Relaxed surfaces of HfTaC2 (R-3m)

Miller indices refer to the conventional cell with roughly a = 3.2 Å, c = 15.8 Å. A slab's termination, or an adsorbate's site, needn't be the most stable one. Unless it was free, the lattice is the bulk crystal's, which may come from another functional.

A (10-14) slab with F added as an adsorbate (16 C, 1 F, 8 Hf and 8 Ta atoms), relaxed in RPBE with the first 16 atoms held:
33
Lattice="6.4666 0 0 0 6.4835 0 0 0 21.9279" pbc="T T F"
C 0 3.334 6.236
C 3.233 3.334 6.236
Hf 1.617 1.644 6.34
Hf 4.85 1.644 6.34
C 0 6.456 6.265
C 3.233 6.456 6.265
Ta 1.617 4.896 6.439
Ta 4.85 4.896 6.439
C 1.617 1.605 8.549
C 4.85 1.605 8.549
C 1.617 4.916 8.508
C 4.85 4.916 8.508
Ta 0 0.049 8.618
Ta 3.233 0.049 8.618
Hf 0 3.232 8.61
Hf 3.233 3.232 8.61
Ta 1.6 1.585 10.825
Ta 4.867 1.585 10.825
Hf 1.602 4.91 10.835
Hf 4.865 4.91 10.835
C 3.233 0.04 10.882
C 0 0.05 10.891
C 0 3.211 10.918
C 3.233 3.211 10.911
Ta 0 3.22 12.995
Ta 3.234 3.235 12.979
Hf 3.233 0.001 13.098
C 1.623 1.677 13.147
C 4.844 1.677 13.147
C 1.628 4.773 13.186
C 4.838 4.773 13.186
Hf -0.001 6.468 13.441
F 0 0.007 15.389

A (10-14) slab with F added as an adsorbate (16 C, 1 F, 8 Hf and 8 Ta atoms), relaxed in RPBE with the first 16 atoms held:
33
Lattice="6.4666 0 0 0 6.4835 0 0 0 21.9279" pbc="T T F"
C 0 3.334 6.236
C 3.233 3.334 6.236
Hf 1.617 1.644 6.34
Hf 4.85 1.644 6.34
C 0 6.456 6.265
C 3.233 6.456 6.265
Ta 1.617 4.896 6.439
Ta 4.85 4.896 6.439
C 1.617 1.605 8.549
C 4.85 1.605 8.549
C 1.617 4.916 8.508
C 4.85 4.916 8.508
Ta 0 0.049 8.618
Ta 3.233 0.049 8.618
Hf 0 3.232 8.61
Hf 3.233 3.232 8.61
Ta 1.592 1.627 10.828
Ta 4.874 1.627 10.828
Hf 1.597 4.875 10.833
Hf 4.869 4.875 10.833
C 0 0.046 10.882
C 3.233 0.048 10.865
C 0 3.206 10.928
C 3.233 3.218 10.92
Ta 3.233 3.243 12.997
Hf 0 0.017 13.097
Hf 3.233 0.007 13.07
C 1.632 1.673 13.144
C 4.835 1.673 13.144
C 1.633 4.818 13.184
C 4.834 4.818 13.184
Ta 0 3.253 13.266
F 0 3.217 15.201

A (10-14) slab (16 C, 8 Hf and 8 Ta atoms), relaxed in RPBE with the first 16 atoms held:
32
Lattice="6.4666 0 0 0 6.4835 0 0 0 21.9279" pbc="T T F"
C 0 3.334 6.236
C 3.233 3.334 6.236
Hf 1.617 1.644 6.34
Hf 4.85 1.644 6.34
C 0 6.456 6.265
C 3.233 6.456 6.265
Ta 1.617 4.896 6.439
Ta 4.85 4.896 6.439
C 1.617 1.605 8.549
C 4.85 1.605 8.549
C 1.617 4.916 8.508
C 4.85 4.916 8.508
Ta 0 0.049 8.618
Ta 3.233 0.049 8.618
Hf 0 3.232 8.61
Hf 3.233 3.232 8.61
Ta 1.617 1.596 10.808
Ta 4.85 1.596 10.808
Hf 1.617 4.898 10.817
Hf 4.85 4.898 10.817
C 0 0.04 10.883
C 3.233 0.04 10.883
C 0 3.212 10.922
C 3.233 3.212 10.922
Ta 0 3.233 12.992
Ta 3.233 3.232 12.991
Hf 0 0.002 13.089
Hf 3.233 0.002 13.089
C 1.617 1.676 13.169
C 4.85 1.676 13.169
C 1.617 4.796 13.195
C 4.85 4.796 13.196
